Relaxed structures from a DFT study of Cu on Y's site in Y2O3 (Ia-3)

They can include metastable forms and reference structures, such as a clean host or a free molecule. Learned potentials proposed many of the starting structures, and made any amorphous part.

A periodic cell (CuO96Y63, charge -2), relaxed in DD-r2SCAN (26.7% exact exchange):
160
Lattice="0 -10.5661 -10.5661 10.5661 0 10.5661 -10.5661 -10.5661 0" pbc="T T T"
O -1.623 -11.834 -9.406
O -4.135 -14.232 -9.293
O -6.545 -16.988 -8.938
Y -7.897 -18.56 -7.965
Y -4.933 -15.857 -7.921
Y -2.643 -13.208 -7.921
Y -0.353 -10.567 -7.922
O -6.548 -14.684 -6.883
O -4.02 -11.717 -6.885
O 1.252 -9.419 -6.881
O -6.453 -19.476 -6.533
O -4.118 -17.43 -6.53
O -1.164 -12.165 -6.542
O -8.972 -17.119 -6.443
O -3.676 -14.573 -6.427
O -1.612 -9.293 -6.436
Y -5.285 -13.209 -5.627
Y 0.012 -7.925 -5.63
Y -2.631 -16.193 -5.28
Y -7.925 -15.518 -5.292
Y -2.643 -10.909 -5.28
Y 2.668 -10.244 -5.318
Y -5.267 -18.509 -4.942
Y 0.01 -13.202 -4.934
O -3.657 -19.86 -4.087
O -6.881 -17.122 -4.128
O -1.592 -14.58 -4.118
O 1.562 -11.815 -4.08
O -3.68 -9.293 -4.136
O -1.144 -17.449 -4.005
O -6.439 -14.253 -4.028
O -4.123 -12.173 -4.022
O 1.152 -8.957 -4.011
O -1.161 -6.881 -4.018
O -4.004 -17.008 -3.676
O -9.305 -14.702 -3.692
O 1.273 -14.684 -3.669
O -1.281 -11.715 -3.674
O 4.023 -9.415 -3.671
Y 2.647 -13.195 -2.653
Y 2.642 -7.931 -2.651
Y -2.635 -18.484 -2.628
Y -5.628 -15.856 -2.649
Y -0.332 -15.848 -2.633
Y -7.927 -13.208 -2.641
Y -2.644 -13.208 -2.634
Y -4.935 -10.569 -2.641
Y 0.339 -10.561 -2.637
Y 5.631 -10.563 -2.639
Y -2.65 -7.924 -2.635
Y -0.35 -5.283 -2.641
O -6.546 -11.723 -1.654
O -1.28 -19.986 -1.6
O 1.278 -17.013 -1.602
O -4.003 -14.717 -1.617
O 4.017 -11.716 -1.593
O -1.275 -9.395 -1.598
O 1.264 -6.44 -1.605
O -1.149 -14.244 -1.263
O -9.42 -12.188 -1.278
O 1.159 -12.166 -1.252
O -4.14 -8.963 -1.288
O 6.439 -8.96 -1.255
O 4.127 -6.896 -1.27
O -1.165 -3.683 -1.269
O -6.893 -14.611 -1.199
O -3.677 -11.835 -1.164
O 6.883 -11.834 -1.151
O 1.603 -9.298 -1.151
O -1.607 -6.546 -1.155
O -1.584 -17.117 -1.147
O 3.674 -14.575 -1.148
Y 0.02 -18.507 -0.345
Y -5.308 -13.209 -0.345
Y 5.279 -13.209 -0.344
Y -0.007 -7.927 -0.341
Y 2.659 -16.213 0.013
Y -2.635 -15.502 0.003
Y -7.885 -10.93 0.049
Y 2.638 -10.912 0.002
Y -2.675 -10.215 0.029
Y 7.922 -10.221 0.003
Y 2.634 -5.616 0
Y -2.651 -4.94 0.009
Y 5.28 -7.92 0.346
Y 0.005 -2.641 0.348
Y 0.001 -13.208 0.356
Y -5.301 -7.99 0.388
O -7.068 -9.139 0.94
O -6.625 -12.405 1.111
O 6.889 -6.555 1.149
O 1.611 -14.581 1.159
O -1.591 -11.828 1.155
O 3.682 -9.301 1.157
O -3.675 -6.522 1.181
O 1.56 -4.039 1.15
O 1.14 -17.438 1.262
O -4.113 -14.259 1.251
O 4.126 -12.165 1.27
O -1.131 -8.962 1.278
O 9.404 -8.964 1.267
O 1.164 -6.896 1.265
O -1.265 -14.685 1.606
O 1.273 -11.722 1.612
O 6.547 -9.409 1.608
O -3.963 -9.347 1.56
O 4.018 -6.44 1.593
O -1.284 -4.125 1.608
O 1.221 -1.151 1.61
Y 0.35 -15.858 2.638
Y -2.679 -13.172 2.629
Y 2.643 -13.212 2.644
Y -0.345 -10.563 2.646
Y 4.936 -10.564 2.643
Y -2.675 -7.953 2.646
Y 2.642 -7.917 2.639
Y 7.925 -7.921 2.642
Y 0.34 -5.281 2.643
Y 5.628 -5.267 2.636
Y 2.659 -2.597 2.649
Cu -5.173 -10.227 3.432
O -3.993 -11.717 3.703
O 1.277 -9.41 3.675
O -1.262 -6.437 3.697
O 9.294 -6.439 3.678
O 4.019 -4.16 3.677
O 1.161 -14.245 4.014
O -1.155 -12.17 4.013
O 4.131 -8.962 4.012
O 6.436 -6.884 4.011
O 1.118 -3.716 4.031
O 3.682 -11.829 4.126
O -1.582 -9.3 4.142
O 1.614 -6.557 4.123
O 6.888 -4.012 4.11
O 3.503 -1.436 4.322
Y 0.005 -7.92 4.938
Y 5.249 -2.598 4.914
Y -2.658 -10.901 5.279
Y 2.641 -10.217 5.285
Y 7.918 -5.62 5.274
Y 2.646 -4.926 5.275
Y -0.008 -13.208 5.622
Y 5.279 -7.917 5.628
O 1.598 -11.837 6.424
O 3.675 -6.554 6.439
O 8.958 -4.018 6.439
O 1.165 -8.966 6.539
O 4.133 -3.688 6.56
O 6.429 -1.599 6.562
O -1.274 -11.736 6.885
O 4.023 -9.408 6.873
O 6.549 -6.433 6.879
Y 0.347 -10.573 7.926
Y 4.932 -5.285 7.928
Y 7.917 -2.642 7.92
Y 2.655 -7.944 7.95
O 6.545 -4.125 8.969
O 4.138 -6.87 9.295
O 1.557 -9.321 9.359

A periodic cell (CuO96Y63, net moment 2 μB), relaxed in r2SCAN:
160
Lattice="0 -10.6089 -10.6089 10.6089 0 10.6089 -10.6089 -10.6089 0" pbc="T T T"
O -1.567 -11.887 -9.446
O -4.134 -14.304 -9.337
O -6.576 -17.084 -9
Y -7.957 -18.569 -7.956
Y -4.957 -15.916 -7.961
Y -2.649 -13.261 -7.957
Y -0.322 -10.632 -7.932
O -6.578 -14.756 -6.916
O -4.033 -11.771 -6.916
O 1.267 -9.433 -6.912
O -6.467 -19.652 -6.582
O -4.15 -17.525 -6.582
O -1.177 -12.217 -6.572
O -8.998 -17.185 -6.466
O -3.696 -14.639 -6.47
O -1.607 -9.339 -6.461
Y -5.305 -13.262 -5.652
Y -0.005 -7.95 -5.648
Y -2.65 -16.256 -5.308
Y -7.958 -15.566 -5.304
Y -2.66 -10.953 -5.3
Y 2.628 -10.288 -5.327
Y -5.31 -18.579 -4.967
Y 0.022 -13.237 -4.983
O -6.914 -17.193 -4.15
O -1.598 -14.63 -4.16
O -3.7 -19.945 -4.144
O 1.608 -11.877 -4.128
O -3.703 -9.336 -4.139
O -1.161 -17.518 -4.031
O -6.467 -14.301 -4.032
O -4.151 -12.218 -4.025
O 1.156 -9.003 -4.034
O -1.166 -6.907 -4.031
O -4.032 -17.078 -3.701
O 1.277 -14.751 -3.738
O -9.335 -14.748 -3.695
O -1.271 -11.765 -3.698
O 4.021 -9.465 -3.707
Y -2.652 -18.566 -2.652
Y -5.649 -15.918 -2.658
Y -0.338 -15.909 -2.666
Y -2.653 -13.261 -2.652
Y 2.651 -13.262 -2.656
Y 5.647 -10.613 -2.654
Y -2.653 -7.956 -2.651
Y 2.652 -7.957 -2.652
Y -7.957 -13.26 -2.648
Y -4.968 -10.613 -2.638
Y 0.343 -10.604 -2.645
Y -0.344 -5.3 -2.649
O -1.274 -20.058 -1.605
O 1.277 -17.069 -1.611
O -4.035 -14.757 -1.606
O -6.583 -11.771 -1.565
O 4.029 -11.774 -1.609
O -1.273 -9.444 -1.602
O 1.282 -6.448 -1.597
O -1.155 -14.304 -1.279
O 1.161 -12.221 -1.272
O -4.145 -9.004 -1.272
O 6.469 -9.006 -1.272
O 4.147 -6.911 -1.27
O -1.143 -3.694 -1.26
O -1.603 -17.186 -1.164
O -6.913 -14.645 -1.176
O 3.695 -14.642 -1.171
O -9.453 -12.226 -1.243
O 6.915 -11.887 -1.155
O 1.609 -9.329 -1.153
O -1.605 -6.577 -1.159
O -3.708 -11.892 -1.143
Y 0.004 -18.568 -0.343
Y -5.328 -13.285 -0.321
Y 5.307 -13.266 -0.348
Y 0.004 -7.943 -0.337
Y 2.656 -16.262 -0.002
Y -2.646 -15.569 -0.004
Y 2.652 -10.956 0.001
Y -2.656 -10.266 0.005
Y 7.97 -10.272 0.005
Y 2.675 -5.625 0.023
Y -2.638 -4.956 0.001
Y -7.978 -11.012 0.05
Y 0 -13.26 0.348
Y -5.306 -7.971 0.349
Y 5.308 -7.963 0.344
Y 0.049 -2.673 0.404
O 1.612 -14.64 1.158
O -1.61 -11.883 1.166
O -6.922 -9.365 1.157
O 3.692 -9.337 1.163
O -3.695 -6.583 1.155
O 6.91 -6.574 1.157
O 1.165 -17.522 1.275
O -4.129 -14.305 1.268
O -6.564 -12.337 1.333
O 4.146 -12.221 1.274
O -1.156 -8.998 1.279
O 9.465 -9.011 1.283
O 1.162 -6.87 1.278
O 1.728 -3.971 1.259
O -1.273 -14.751 1.612
O 1.273 -11.766 1.613
O -4.045 -9.467 1.611
O 6.583 -9.455 1.61
O 4.036 -6.481 1.609
O -1.244 -4.148 1.617
O 1.332 -1.258 1.729
Y -5.708 -10.659 2.631
Y 5.625 -5.282 2.629
Y 0.347 -15.913 2.652
Y -2.657 -13.261 2.653
Y 2.652 -13.261 2.653
Y -0.349 -10.606 2.657
Y 4.956 -10.609 2.653
Y -2.653 -7.957 2.653
Y 2.651 -7.953 2.652
Y 7.956 -7.957 2.653
Y 0.403 -5.254 2.674
Cu 2.652 -2.652 2.653
O 3.971 -4.046 3.576
O -4.061 -11.765 3.688
O 1.271 -9.438 3.696
O 9.329 -6.458 3.696
O -1.261 -6.446 3.695
O 1.157 -14.301 4.032
O -1.172 -12.218 4.034
O 4.138 -9 4.03
O 6.448 -6.902 4.022
O 1.258 -3.576 3.972
O 3.575 -1.333 4.046
O 3.692 -11.882 4.148
O 1.616 -6.548 4.149
O 6.87 -4.027 4.143
O -1.611 -9.33 4.15
Y 5.254 -2.631 4.901
Y 0 -7.943 4.957
Y -2.667 -10.957 5.304
Y 2.647 -10.26 5.308
Y 7.942 -5.642 5.3
Y 2.673 -4.901 5.255
Y 5.3 -7.954 5.648
Y -0.003 -13.256 5.653
O 3.693 -6.565 6.447
O 1.608 -11.88 6.476
O 8.997 -4.026 6.46
O 4.147 -3.688 6.549
O 1.154 -8.999 6.583
O 6.446 -1.61 6.565
O -1.279 -11.764 6.915
O 4.026 -9.453 6.916
O 6.577 -6.464 6.91
Y 4.956 -5.304 7.943
Y 0.348 -10.609 7.971
Y 2.652 -7.957 7.957
Y 7.956 -2.652 7.957
O 6.582 -4.15 8.999
O 4.149 -6.915 9.331
O 1.61 -9.349 9.467

A periodic cell (CuO96Y63, charge -1, net moment 1 μB), relaxed in r2SCAN:
160
Lattice="0 -10.6089 -10.6089 10.6089 0 10.6089 -10.6089 -10.6089 0" pbc="T T T"
O -1.455 -11.769 -9.4
O -4.138 -14.295 -9.342
O -6.58 -17.07 -9.01
Cu -0.059 -10.473 -8.447
Y -8.004 -18.588 -8
Y -4.953 -15.896 -7.964
Y -2.602 -13.186 -7.932
O 1.158 -9.501 -7.097
O -6.588 -14.754 -6.92
O -4.062 -11.757 -6.922
O -6.518 -19.612 -6.596
O -4.154 -17.53 -6.584
O -8.999 -17.211 -6.488
O -3.708 -14.642 -6.471
O -1.307 -12.405 -6.42
O -1.796 -9.195 -6.273
Y -5.298 -13.26 -5.654
Y -0.056 -8.013 -5.71
Y 2.584 -10.277 -5.372
Y -2.662 -16.249 -5.304
Y -7.965 -15.585 -5.319
Y -2.62 -10.967 -5.33
Y -5.325 -18.58 -4.977
Y -0.021 -13.269 -4.948
O -6.917 -17.198 -4.155
O -3.706 -19.945 -4.149
O -1.619 -14.668 -4.107
O 1.617 -11.886 -4.147
O -3.737 -9.351 -4.09
O 1.146 -9.017 -4.082
O -1.165 -17.53 -4.029
O -6.47 -14.319 -4.037
O -4.157 -12.236 -4.018
O -1.145 -6.904 -4.035
O -4.042 -17.084 -3.703
O -9.335 -14.758 -3.702
O 1.29 -14.776 -3.672
O 4.009 -9.476 -3.728
O -1.27 -11.774 -3.637
Y -2.656 -18.568 -2.651
Y -5.654 -15.923 -2.657
Y -7.954 -13.267 -2.656
Y 2.658 -13.259 -2.656
Y 0.349 -10.615 -2.66
Y -2.642 -7.971 -2.67
Y 2.641 -7.969 -2.681
Y -0.348 -5.306 -2.655
Y -0.347 -15.919 -2.643
Y -2.657 -13.265 -2.648
Y -4.955 -10.614 -2.648
Y 5.646 -10.602 -2.648
O -1.269 -20.057 -1.598
O 1.28 -17.077 -1.608
O -4.038 -14.771 -1.598
O -6.581 -11.783 -1.603
O 4.039 -11.762 -1.603
O -1.264 -9.446 -1.601
O 1.274 -6.469 -1.617
O -1.16 -14.312 -1.261
O -9.441 -12.214 -1.271
O 1.166 -12.218 -1.273
O -4.134 -8.999 -1.258
O 6.468 -8.999 -1.273
O 4.135 -6.928 -1.285
O -1.147 -3.678 -1.264
O -1.611 -17.195 -1.155
O -6.918 -14.649 -1.163
O 3.709 -14.633 -1.16
O 1.612 -9.333 -1.174
O -1.606 -6.573 -1.157
O -3.699 -11.888 -1.142
O 6.94 -11.877 -1.125
Y 0.004 -18.567 -0.335
Y -5.308 -13.27 -0.34
Y 5.314 -13.257 -0.337
Y -0.001 -7.953 -0.35
Y 2.659 -16.248 -0.005
Y -2.654 -15.579 0.012
Y -7.948 -10.951 0.002
Y 2.652 -10.951 -0.002
Y -2.652 -10.259 0
Y 7.994 -10.251 0.043
Y 2.649 -5.655 -0.003
Y -2.64 -4.941 0.01
Y -0.003 -13.258 0.344
Y 5.309 -7.957 0.346
Y -5.295 -7.946 0.347
Y 0.023 -2.625 0.372
O -6.892 -9.336 1.137
O 1.61 -14.627 1.152
O -1.608 -11.877 1.164
O 3.685 -9.328 1.158
O -3.683 -6.569 1.162
O 6.905 -6.584 1.164
O 1.624 -4.025 1.17
O 1.161 -17.492 1.25
O -4.142 -14.304 1.28
O -6.458 -12.221 1.281
O 4.136 -12.216 1.273
O -1.155 -8.995 1.277
O 9.479 -8.966 1.313
O 1.153 -6.905 1.276
O -1.273 -14.744 1.611
O 1.271 -11.759 1.61
O 6.568 -9.458 1.601
O -4.025 -9.445 1.621
O 4.026 -6.461 1.607
O -1.262 -4.114 1.606
O 1.31 -1.149 1.631
Y 0.343 -15.917 2.649
Y -5.653 -10.606 2.648
Y -2.652 -13.261 2.654
Y 2.648 -13.259 2.653
Y -0.347 -10.605 2.654
Y 4.949 -10.608 2.655
Y 2.651 -7.951 2.655
Y 7.966 -8.014 2.694
Y -2.651 -7.949 2.654
Y 0.344 -5.288 2.659
Y 5.654 -5.312 2.658
Y 2.643 -2.642 2.678
O -4.029 -11.76 3.701
O 1.27 -9.445 3.697
O -1.276 -6.455 3.698
O 9.33 -6.443 3.675
O 4.038 -4.143 3.707
O 1.154 -14.309 4.03
O -1.157 -12.214 4.034
O 4.139 -8.998 4.034
O 6.444 -6.897 4.041
O 1.174 -3.709 4.047
O 3.68 -11.883 4.147
O -1.611 -9.331 4.15
O 1.608 -6.579 4.15
O 3.705 -1.273 4.15
O 6.922 -4.023 4.15
Y -0.003 -7.951 4.962
Y 5.31 -2.651 4.964
Y -2.651 -10.952 5.309
Y 2.65 -10.262 5.308
Y 7.965 -5.659 5.299
Y 2.658 -4.962 5.313
Y 0 -13.263 5.652
Y 5.319 -7.97 5.658
O 1.607 -11.883 6.467
O 3.706 -6.583 6.468
O 8.998 -4.023 6.468
O 1.154 -8.997 6.581
O 4.156 -3.695 6.582
O 6.469 -1.605 6.592
O -1.27 -11.76 6.915
O 4.015 -9.46 6.922
O 6.589 -6.466 6.918
Y 0.35 -10.607 7.965
Y 2.656 -7.954 7.959
Y 4.972 -5.304 7.957
Y 7.968 -2.644 7.97
O 6.589 -4.138 8.999
O 4.154 -6.909 9.332
O 1.616 -9.334 9.451

A periodic cell (CuO96Y63, charge -2), relaxed in r2SCAN:
160
Lattice="0 -10.6089 -10.6089 10.6089 0 10.6089 -10.6089 -10.6089 0" pbc="T T T"
O -1.629 -11.883 -9.445
O -4.154 -14.289 -9.329
O -6.573 -17.056 -8.975
Y -7.928 -18.637 -8.002
Y -4.953 -15.922 -7.953
Y -2.653 -13.262 -7.954
Y -0.352 -10.61 -7.954
O -6.577 -14.745 -6.912
O -4.034 -11.762 -6.914
O 1.264 -9.46 -6.908
O -6.466 -19.565 -6.572
O -4.139 -17.498 -6.556
O -1.165 -12.214 -6.572
O -9.006 -17.191 -6.469
O -3.69 -14.629 -6.451
O -1.617 -9.328 -6.46
Y 0.013 -7.957 -5.653
Y -5.306 -13.263 -5.65
Y -2.64 -16.257 -5.302
Y -7.957 -15.582 -5.315
Y -2.653 -10.953 -5.302
Y 2.678 -10.288 -5.336
Y -5.279 -18.587 -4.959
Y 0.01 -13.257 -4.956
O -6.908 -17.196 -4.151
O -3.695 -9.328 -4.158
O -3.664 -19.938 -4.093
O -1.597 -14.637 -4.137
O 1.571 -11.865 -4.1
O -1.146 -17.52 -4.018
O -6.463 -14.311 -4.043
O -4.141 -12.222 -4.038
O 1.155 -8.994 -4.026
O -1.163 -6.908 -4.035
O -4.017 -17.076 -3.69
O -9.341 -14.764 -3.709
O 1.28 -14.746 -3.684
O -1.287 -11.76 -3.69
O 4.038 -9.455 -3.686
Y -5.65 -15.921 -2.661
Y -7.96 -13.261 -2.653
Y 2.657 -13.25 -2.662
Y -4.956 -10.612 -2.654
Y 2.653 -7.962 -2.662
Y -0.35 -5.304 -2.653
Y -2.644 -18.557 -2.634
Y -0.332 -15.912 -2.643
Y -2.655 -13.262 -2.646
Y 0.339 -10.603 -2.648
Y 5.655 -10.606 -2.649
Y -2.66 -7.956 -2.649
O -6.575 -11.768 -1.662
O -1.286 -20.069 -1.605
O 1.286 -17.079 -1.608
O -4.017 -14.78 -1.625
O 4.031 -11.762 -1.6
O -1.281 -9.433 -1.608
O 1.271 -6.464 -1.613
O -1.152 -14.301 -1.27
O -9.46 -12.238 -1.286
O 1.162 -12.215 -1.26
O -4.16 -8.998 -1.3
O 6.463 -8.996 -1.259
O 4.146 -6.924 -1.278
O -1.168 -3.698 -1.276
O -6.922 -14.668 -1.202
O 3.689 -14.632 -1.151
O -3.693 -11.885 -1.169
O 6.912 -11.883 -1.154
O 1.61 -9.334 -1.154
O -1.614 -6.574 -1.159
O -1.588 -17.186 -1.146
Y 0.022 -18.582 -0.345
Y -5.33 -13.262 -0.348
Y 5.3 -13.263 -0.345
Y -0.008 -7.959 -0.342
Y 2.671 -16.278 0.012
Y -2.646 -15.564 0.003
Y -7.915 -10.975 0.049
Y 2.649 -10.955 0.002
Y -2.684 -10.257 0.024
Y 7.955 -10.262 0.004
Y 2.644 -5.638 -0.001
Y -2.663 -4.963 0.01
Y 5.301 -7.951 0.347
Y 0.004 -2.652 0.347
Y 0.001 -13.26 0.356
Y -5.32 -8.025 0.387
O -7.098 -9.176 0.942
O -6.65 -12.455 1.118
O 1.618 -14.638 1.161
O -1.598 -11.878 1.157
O 3.697 -9.336 1.159
O -3.69 -6.551 1.186
O 6.918 -6.583 1.152
O 1.564 -4.054 1.151
O 1.145 -17.51 1.27
O -4.132 -14.316 1.257
O 4.145 -12.214 1.276
O -1.133 -8.999 1.286
O 9.445 -9 1.275
O 1.166 -6.924 1.271
O -1.273 -14.744 1.614
O 1.279 -11.767 1.618
O -3.977 -9.388 1.553
O 6.576 -9.448 1.616
O 4.032 -6.462 1.599
O -1.292 -4.144 1.614
O 1.229 -1.154 1.616
Y 0.351 -15.922 2.648
Y -2.69 -13.224 2.637
Y 2.652 -7.949 2.649
Y 5.649 -5.287 2.647
Y 2.654 -13.265 2.654
Y -0.347 -10.605 2.656
Y 4.957 -10.607 2.654
Y -2.697 -7.996 2.66
Y 7.957 -7.952 2.653
Y 0.337 -5.305 2.653
Y 2.668 -2.61 2.655
Cu -5.202 -10.287 3.546
O -4.02 -11.751 3.704
O 1.284 -9.45 3.689
O -1.271 -6.464 3.712
O 9.331 -6.461 3.692
O 4.032 -4.178 3.693
O 1.163 -14.302 4.028
O -1.165 -12.22 4.028
O 4.15 -8.997 4.026
O 6.46 -6.909 4.024
O 1.119 -3.733 4.044
O 3.697 -11.879 4.144
O 1.62 -6.586 4.141
O 6.915 -4.02 4.129
O -1.586 -9.338 4.162
O 3.515 -1.443 4.332
Y 5.265 -2.61 4.938
Y 0.004 -7.952 4.958
Y -2.671 -10.939 5.302
Y 2.651 -10.258 5.305
Y 7.951 -5.64 5.294
Y 2.655 -4.948 5.296
Y -0.01 -13.26 5.643
Y 5.3 -7.948 5.649
O 1.604 -11.886 6.447
O 3.689 -6.582 6.462
O 8.994 -4.032 6.463
O 1.168 -9.002 6.567
O 4.15 -3.701 6.587
O 6.453 -1.607 6.589
O -1.281 -11.78 6.913
O 4.038 -9.448 6.9
O 6.577 -6.455 6.905
Y 0.348 -10.615 7.958
Y 2.666 -7.976 7.982
Y 4.953 -5.306 7.959
Y 7.95 -2.652 7.952
O 6.573 -4.143 9.005
O 4.157 -6.898 9.33
O 1.565 -9.357 9.398
